Relaxed crystal structures

Mn4Co8ZnGaSn2 (P4/mmm), relaxed in r2SCAN:
{"group": "P4/mmm", "cell": {"a": 5.839, "c": 5.825}, "sites": [["Ga", "1a", 0, 0, 0], ["Zn", "1c", 0.5, 0.5, 0], ["Mn", "2f", 0, 0.5, 0], ["Sn", "2e", 0, 0.5, 0.5], ["Mn", "1b", 0, 0, 0.5], ["Mn", "1d", 0.5, 0.5, 0.5], ["Co", "8r", 0.2492, 0.2492, 0.2367]]}
